Relaxed structures from a DFT study of the midpoint of the slip by 1/6[11-2] on (111) in a random fcc Ag0.917Al0.083 alloy

They can include metastable forms and reference structures, such as a clean host or a free molecule. Learned potentials proposed many of the starting structures, and made any amorphous part.

The alloy (Ag66Al6), relaxed in r2SCAN with the slip held at 50% of its length:
72
Lattice="8.6738 -5.0078 0 0 10.0156 0 0.7228 0.4173 14.2301" pbc="T T T"
Ag 5.773 -1.674 1.204
Ag 4.332 0.832 1.174
Ag 7.217 0.816 1.168
Ag 1.466 0.867 1.176
Ag 0.074 3.339 1.191
Al 2.886 3.341 1.193
Ag 5.751 3.339 1.222
Ag 8.655 3.337 1.192
Ag 1.456 5.818 1.193
Ag 4.334 5.837 1.216
Ag 7.22 5.857 1.237
Ag 2.864 8.355 1.167
Ag 7.218 -0.855 3.546
Ag 2.901 1.682 3.516
Ag 8.655 1.678 3.526
Al 5.806 6.698 3.525
Ag 1.447 9.193 3.545
Ag 8.662 -3.337 3.583
Ag 4.35 -0.856 3.558
Ag 5.778 1.665 3.585
Ag 1.472 4.177 3.561
Ag 4.319 4.195 3.558
Ag 7.214 4.2 3.566
Ag 2.917 6.683 3.565
Ag 7.214 -2.497 5.892
Ag 2.9 0.02 5.903
Ag 8.668 0.012 5.886
Ag 7.226 2.522 5.925
Al 2.87 5.024 5.888
Ag 5.773 5.042 5.865
Ag 8.711 5.018 5.941
Ag 1.461 7.486 5.895
Ag 4.341 7.483 5.894
Ag 5.762 0.032 5.952
Ag 1.476 2.563 5.954
Ag 4.3 2.58 5.954
Ag 1.477 5.783 8.221
Ag 4.304 5.772 8.231
Ag 2.892 8.342 8.249
Ag 5.772 -1.673 8.277
Ag 8.642 -1.665 8.281
Ag 7.22 0.835 8.301
Ag 1.477 0.9 8.32
Ag 4.311 0.911 8.328
Al 2.899 3.339 8.273
Ag 5.793 3.333 8.298
Ag 8.698 3.339 8.27
Ag 7.229 5.839 8.267
Ag 4.313 -0.838 10.584
Al 2.864 1.645 10.632
Ag 8.715 1.671 10.594
Ag 1.481 4.118 10.568
Ag 4.302 4.088 10.625
Ag 7.232 4.163 10.632
Ag 5.759 6.642 10.61
Ag 2.902 6.657 10.643
Ag 1.466 9.214 10.641
Ag 8.671 -3.34 10.676
Ag 7.216 -0.821 10.718
Ag 5.779 1.626 10.774
Ag 5.074 -2.053 13.038
Ag 3.651 0.434 12.978
Ag 2.196 2.904 13.006
Ag 7.917 2.872 13.048
Ag 0.691 5.399 13.012
Ag 7.943 -2.078 13.109
Ag 0.713 0.399 13.099
Al 6.525 0.403 13.145
Ag 5.06 2.944 13.136
Ag 3.625 5.415 13.095
Ag 6.517 5.435 13.056
Ag 2.153 7.906 13.061

The alloy (Ag66Al6), relaxed in r2SCAN with the slip held at 50% of its length:
72
Lattice="8.6739 -5.0079 0 0 10.0157 0 -0.7228 0.4173 14.2347" pbc="T T T"
Ag 5.05 -1.235 1.29
Ag 3.603 1.29 1.274
Ag 5.084 3.733 1.26
Al 7.953 3.725 1.331
Ag 2.166 3.781 1.349
Ag 6.526 6.241 1.331
Ag 0.708 6.285 1.338
Ag 3.619 6.273 1.334
Ag 2.118 8.776 1.319
Ag 7.949 -1.272 1.373
Ag 0.681 1.249 1.4
Ag 6.519 1.255 1.353
Ag 6.545 4.601 3.624
Ag 5.111 -2.923 3.681
Al 7.968 -2.904 3.739
Ag 3.616 -0.43 3.651
Ag 6.508 -0.43 3.698
Ag 2.153 2.088 3.716
Ag 5.026 2.092 3.7
Ag 7.945 2.102 3.681
Ag 0.705 4.576 3.711
Ag 3.632 4.571 3.702
Ag 2.189 7.068 3.706
Ag 0.71 9.598 3.682
Ag 7.972 -4.571 6.02
Ag 6.547 -2.09 6.027
Ag 2.203 0.411 6.047
Al 3.642 2.912 6.026
Ag 6.481 2.932 6.046
Ag 5.071 5.396 6.037
Ag 0.735 7.914 6.049
Ag 3.632 7.909 6.04
Ag 5.048 0.441 6.051
Ag 7.943 0.441 6.065
Ag 0.788 2.917 6.083
Ag 2.207 5.36 6.088
Ag 5.07 -1.263 8.377
Ag 7.974 -1.257 8.422
Ag 2.175 -1.247 8.405
Ag 0.736 1.279 8.448
Ag 3.6 1.324 8.395
Ag 6.492 1.264 8.449
Ag 5.006 3.742 8.393
Al 2.135 3.774 8.421
Ag 7.961 3.765 8.386
Ag 0.734 6.243 8.42
Ag 3.602 6.236 8.434
Ag 6.512 6.253 8.405
Ag 3.632 -0.387 10.725
Ag 5.06 -2.92 10.758
Ag 7.939 -2.943 10.821
Ag 6.495 -0.405 10.773
Ag 2.221 2.105 10.785
Al 5.094 2.082 10.777
Ag 7.918 2.084 10.788
Ag 3.626 4.527 10.772
Ag 0.727 4.577 10.761
Ag 6.496 4.558 10.753
Ag 2.166 7.102 10.781
Ag 0.715 9.6 10.782
Ag 3.6 -2.067 13.116
Ag 6.485 -2.057 13.143
Ag 2.163 0.426 13.12
Ag 5.018 0.502 13.092
Al 3.573 2.934 13.126
Ag 2.183 5.389 13.135
Ag 5.027 5.447 13.108
Ag 0.714 7.905 13.125
Ag 7.952 0.397 13.157
Ag 0.745 2.897 13.162
Ag 6.432 2.952 13.166
Ag 7.926 5.396 13.219

The alloy (Ag66Al6), relaxed in r2SCAN with the slip held at 50% of its length:
72
Lattice="8.6739 -5.0079 0 0 10.0157 0 0 -0.8346 14.2289" pbc="T T T"
Ag 2.867 -1.67 1.213
Ag 5.78 -1.634 1.22
Ag 4.316 0.852 1.238
Ag 0.003 3.349 1.227
Ag 2.906 3.341 1.239
Ag 5.771 3.328 1.199
Al 8.66 3.309 1.179
Ag 7.256 -4.202 1.334
Ag 7.242 0.87 1.267
Ag 1.434 5.866 1.268
Ag 4.345 5.867 1.281
Ag 1.395 0.793 1.364
Ag 4.329 -1.694 3.647
Ag 7.279 3.381 3.564
Ag 1.418 8.375 3.595
Ag 7.24 -1.692 3.66
Ag 2.902 0.845 3.729
Ag 5.768 0.832 3.69
Ag 8.671 0.824 3.702
Al 0.013 0.864 3.75
Ag 1.432 3.303 3.662
Ag 4.358 3.321 3.69
Ag 2.894 5.808 3.708
Ag 5.807 5.843 3.715
Ag 7.268 -3.337 6.024
Ag 2.919 -0.845 6.032
Ag 5.773 -0.815 6.031
Ag 8.671 -0.818 6.043
Al 4.374 1.662 6.019
Ag 7.203 1.685 6.026
Ag 5.795 4.139 6.034
Ag 1.459 6.676 6.027
Ag 0.021 9.199 5.982
Ag 1.507 1.668 6.071
Ag 2.931 4.104 6.076
Ag 4.348 6.655 6.053
Ag 5.793 -2.516 8.375
Ag 1.458 0.029 8.429
Ag 7.215 0.013 8.423
Ag 4.322 0.066 8.378
Ag 0.023 2.504 8.408
Al 2.865 2.519 8.412
Ag 5.723 2.491 8.385
Ag 1.46 4.991 8.398
Ag 4.321 4.982 8.435
Ag 7.236 5.002 8.392
Ag 0.01 7.526 8.36
Ag 2.895 7.515 8.401
Ag 4.353 -1.643 10.723
Al 5.809 0.819 10.745
Ag 8.651 0.835 10.749
Ag 1.459 3.325 10.735
Ag 7.215 3.31 10.729
Ag 8.663 -4.187 10.797
Ag 7.214 -1.653 10.759
Ag 2.951 0.848 10.772
Ag 4.352 3.273 10.779
Ag 5.779 5.839 10.757
Ag 2.881 5.854 10.783
Ag 1.438 8.352 10.766
Ag 7.214 -3.338 13.13
Ag 2.879 -0.8 13.123
Ag 5.743 -0.765 13.081
Ag 1.471 1.653 13.131
Al 4.3 1.677 13.138
Ag 7.167 1.671 13.086
Ag 0.003 4.156 13.115
Ag 2.901 4.154 13.126
Ag 5.755 4.183 13.126
Ag 1.406 6.675 13.133
Ag 4.325 6.699 13.105
Ag 8.652 4.155 13.175

The alloy (Ag66Al6), relaxed in r2SCAN with the slip held at 50% of its length:
72
Lattice="8.6739 -5.0079 0 0 10.0157 0 0.7228 0.4173 14.2298" pbc="T T T"
Ag 5.765 -1.635 1.202
Ag 4.331 0.865 1.223
Ag 7.237 0.863 1.239
Ag 2.923 3.346 1.239
Ag 5.798 3.339 1.229
Al 8.655 3.311 1.198
Ag 1.443 5.847 1.243
Ag 7.238 5.843 1.242
Ag 2.844 8.34 1.231
Ag 8.678 -1.687 1.259
Ag 1.399 0.807 1.259
Ag 4.339 5.856 1.273
Ag 7.282 4.194 3.537
Al 8.675 -3.321 3.587
Ag 4.33 -0.843 3.572
Ag 7.231 -0.824 3.582
Ag 2.826 1.655 3.594
Ag 8.684 1.685 3.56
Ag 1.431 4.137 3.611
Ag 2.925 6.64 3.643
Ag 5.848 6.696 3.588
Ag 1.433 9.166 3.563
Ag 5.751 1.685 3.659
Ag 4.369 4.147 3.675
Ag 0.739 0.449 5.947
Ag 5.058 -2.112 6.02
Ag 7.995 -2.104 5.956
Ag 3.657 0.429 6.015
Ag 6.507 0.419 6.043
Al 5.09 2.898 6.039
Ag 7.914 2.914 6.009
Ag 0.72 5.445 6.015
Ag 6.498 5.38 6.003
Ag 2.171 7.939 6.019
Ag 2.275 2.938 6.08
Ag 3.646 5.378 6.098
Ag 0.732 8.782 8.345
Ag 7.958 -3.759 8.358
Ag 6.521 -1.274 8.353
Ag 3.624 -1.247 8.384
Ag 2.181 1.274 8.407
Ag 5.047 1.313 8.38
Ag 7.939 1.264 8.419
Ag 6.446 3.743 8.366
Ag 0.74 3.757 8.375
Al 3.588 3.772 8.42
Ag 5.048 6.236 8.429
Ag 2.174 6.254 8.395
Ag 6.502 -2.927 10.747
Ag 2.165 -0.415 10.749
Ag 5.079 -0.395 10.709
Ag 7.94 -0.403 10.743
Al 6.532 2.074 10.737
Ag 2.178 4.58 10.716
Ag 7.936 4.564 10.708
Ag 0.695 7.098 10.749
Ag 0.711 2.076 10.765
Ag 3.672 2.099 10.766
Ag 5.074 4.524 10.766
Ag 3.606 7.105 10.777
Ag 5.043 -2.067 13.104
Ag 7.94 -2.079 13.107
Ag 0.696 0.393 13.126
Ag 3.614 0.444 13.111
Ag 6.472 0.484 13.063
Ag 2.196 2.913 13.115
Al 5.037 2.945 13.135
Ag 7.883 2.925 13.081
Ag 0.726 5.402 13.11
Ag 3.621 5.405 13.112
Ag 6.467 5.427 13.109
Ag 2.123 7.929 13.13

The alloy (Ag66Al6), relaxed in r2SCAN with the slip held at 50% of its length:
72
Lattice="8.6739 -5.0079 0 0 10.0157 0 -0.7228 0.4173 14.2277" pbc="T T T"
Ag 7.242 -4.172 1.235
Ag 5.767 -1.639 1.193
Ag 4.325 0.861 1.207
Ag 7.241 0.856 1.222
Ag 2.919 3.337 1.207
Ag 5.8 3.339 1.204
Ag 1.44 5.85 1.231
Al -0.019 8.321 1.18
Ag 2.841 8.346 1.223
Ag 1.401 0.815 1.277
Ag 0.008 3.318 1.251
Ag 4.337 5.861 1.253
Ag 7.275 4.192 3.525
Ag 5.833 -3.341 3.578
Ag 4.336 -0.856 3.555
Ag 7.239 -0.846 3.572
Al 0.02 1.698 3.628
Ag 2.865 1.672 3.613
Ag 5.751 1.67 3.603
Ag 4.341 4.149 3.61
Ag 1.438 4.152 3.594
Ag 2.907 6.647 3.621
Ag -0.003 6.698 3.553
Ag 1.435 9.181 3.568
Ag 7.259 -2.509 5.916
Ag 0.026 0.034 5.908
Ag 2.938 -0.005 5.938
Ag 5.778 0.014 5.942
Al 4.371 2.486 5.912
Ag 7.205 2.509 5.934
Ag -0.003 5.032 5.933
Ag 5.794 4.968 5.925
Ag 1.447 7.516 5.946
Ag 4.352 7.481 5.948
Ag 1.509 2.512 6.002
Ag 2.92 4.943 6.018
Ag 3.61 1.316 8.326
Ag 5.013 3.735 8.325
Ag 7.98 3.771 8.338
Ag 5.066 -1.272 8.357
Ag 7.968 -1.253 8.366
Ag 2.177 -1.244 8.372
Ag 0.735 1.285 8.406
Ag 6.497 1.263 8.394
Al 2.123 3.777 8.398
Ag 0.733 6.246 8.376
Ag 3.591 6.233 8.415
Ag 6.504 6.255 8.357
Ag 0.72 -0.413 10.745
Ag 3.628 -0.391 10.699
Ag 6.49 -0.4 10.733
Ag 2.235 2.1 10.739
Al 5.089 2.072 10.692
Ag 7.923 2.089 10.733
Ag 3.635 4.519 10.738
Ag 0.732 4.577 10.703
Ag 6.493 4.563 10.694
Ag 5.052 7.089 10.739
Ag 7.939 -2.933 10.76
Ag 2.156 7.108 10.763
Ag 5.02 0.489 13.049
Ag 3.596 -2.063 13.094
Ag 6.496 -2.074 13.093
Ag 2.162 0.448 13.1
Ag 7.957 0.392 13.095
Ag 0.747 2.909 13.095
Al 3.589 2.933 13.112
Ag 6.436 2.925 13.061
Ag 2.181 5.404 13.09
Ag 5.025 5.431 13.093
Ag 7.929 5.401 13.123
Ag 0.679 7.929 13.118

The alloy (Ag66Al6), relaxed in r2SCAN with the slip held at 50% of its length:
72
Lattice="8.6739 -5.0079 0 0 10.0157 0 0 -0.8346 14.2297" pbc="T T T"
Ag 7.238 -4.178 1.209
Ag 2.845 -1.668 1.227
Ag 5.765 -1.636 1.18
Ag 4.331 0.864 1.194
Ag 7.243 0.859 1.211
Ag 0 3.319 1.237
Ag 2.919 3.336 1.184
Ag 5.802 3.344 1.187
Al 8.662 3.308 1.172
Ag 1.441 5.846 1.212
Ag 4.336 5.857 1.222
Ag 1.395 0.817 1.266
Ag 7.279 4.191 3.512
Ag 0 6.696 3.54
Ag 5.829 -3.34 3.551
Ag 1.436 -0.83 3.568
Ag 4.338 -0.849 3.556
Ag 7.233 -0.838 3.566
Al 0.012 1.7 3.606
Ag 2.872 1.664 3.591
Ag 5.755 1.672 3.594
Ag 1.43 4.149 3.567
Ag 4.343 4.144 3.584
Ag 2.908 6.643 3.598
Ag 4.355 -2.523 5.92
Ag 7.262 -2.508 5.893
Ag 0.025 0.023 5.904
Ag 5.773 0.029 5.947
Ag 8.663 0.025 5.93
Al 4.356 2.479 5.906
Ag 7.215 2.508 5.919
Ag 5.794 4.988 5.895
Ag 1.458 7.498 5.926
Ag 2.934 0.004 5.957
Ag 1.509 2.493 5.95
Ag 2.925 4.941 5.971
Ag 5.717 3.356 8.203
Ag 7.235 -4.185 8.292
Ag 2.892 -1.673 8.283
Ag 5.79 -1.681 8.256
Ag 0.019 3.325 8.256
Al 2.873 3.366 8.272
Ag 1.45 5.81 8.309
Ag 4.32 5.834 8.313
Ag 0.008 8.352 8.256
Ag 7.204 0.842 8.364
Ag 1.476 0.86 8.352
Ag 4.336 0.901 8.351
Ag 1.469 3.331 10.644
Ag 4.354 -1.661 10.695
Ag 7.224 -1.637 10.699
Al 5.8 0.807 10.735
Ag 4.338 3.272 10.657
Ag 7.198 3.313 10.656
Ag 5.782 5.847 10.724
Ag 1.439 8.358 10.716
Ag 8.666 -4.179 10.752
Ag 2.956 0.817 10.805
Ag 8.654 0.849 10.751
Ag 2.884 5.855 10.751
Ag 5.749 -0.768 13.036
Ag 7.216 -3.325 13.082
Ag 2.88 -0.815 13.113
Ag 1.459 1.666 13.089
Al 4.318 1.694 13.102
Ag 7.165 1.68 13.058
Ag 0.01 4.148 13.077
Ag 2.901 4.144 13.06
Ag 8.649 4.15 13.103
Ag 5.74 4.169 13.05
Ag 1.412 6.681 13.114
Ag 4.319 6.697 13.087

The alloy (Ag66Al6), relaxed in r2SCAN with the slip held at 50% of its length:
72
Lattice="8.6739 -5.0079 0 0 10.0157 0 0.7228 0.4173 14.2352" pbc="T T T"
Ag 8.675 -1.691 1.218
Ag 5.766 -1.636 1.153
Ag 1.406 0.819 1.239
Ag 7.238 0.846 1.197
Ag 4.325 0.859 1.164
Ag 2.913 3.334 1.175
Ag 5.798 3.341 1.178
Al 8.666 3.316 1.18
Ag 7.238 5.842 1.207
Ag 1.437 5.851 1.205
Ag 4.339 5.861 1.218
Ag 2.848 8.35 1.196
Ag 4.34 -0.854 3.527
Ag 7.236 -0.845 3.548
Ag 8.669 1.691 3.532
Ag 7.271 4.193 3.505
Ag 1.435 9.183 3.539
Al 8.692 -3.313 3.584
Ag 2.873 1.669 3.573
Ag 5.755 1.668 3.572
Ag 4.347 4.147 3.577
Ag 1.431 4.153 3.552
Ag 2.905 6.649 3.587
Ag 5.832 6.677 3.554
Ag 7.272 -2.504 5.888
Ag 2.93 -0.007 5.909
Ag 5.78 0.018 5.913
Ag 8.67 0.027 5.914
Ag 1.511 2.505 5.936
Al 4.361 2.481 5.895
Ag 7.202 2.516 5.911
Ag 5.785 4.978 5.912
Ag 8.695 5.03 5.876
Ag 1.455 7.507 5.915
Ag 4.355 7.486 5.918
Ag 2.925 4.944 5.956
Ag 5.795 -1.68 8.248
Ag 8.704 -1.669 8.271
Ag 1.447 0.851 8.28
Ag 4.327 0.895 8.253
Ag 7.22 0.851 8.306
Ag 5.716 3.326 8.266
Ag 8.683 3.35 8.255
Al 2.866 3.363 8.287
Ag 1.461 5.836 8.279
Ag 4.318 5.811 8.322
Ag 7.229 5.837 8.266
Ag 2.904 8.351 8.281
Ag 4.365 -0.786 10.614
Ag 7.228 -0.819 10.629
Ag 2.897 1.673 10.592
Al 5.795 1.661 10.608
Ag 8.652 1.671 10.646
Ag 7.212 4.133 10.612
Ag 1.466 4.166 10.605
Ag 5.781 6.682 10.629
Ag 8.656 -3.355 10.666
Ag 4.367 4.087 10.7
Ag 2.899 6.694 10.676
Ag 1.445 9.182 10.652
Ag 6.451 0.506 12.989
Ag 5.029 -2.079 13.059
Ag 7.926 -2.078 13.07
Ag 0.708 0.405 13.11
Ag 3.599 0.452 13.059
Ag 2.182 2.911 13.062
Al 5.048 2.937 13.103
Ag 7.941 2.938 13.096
Ag 0.716 5.396 13.063
Ag 3.615 5.397 13.081
Ag 6.469 5.411 13.053
Ag 2.134 7.927 13.104
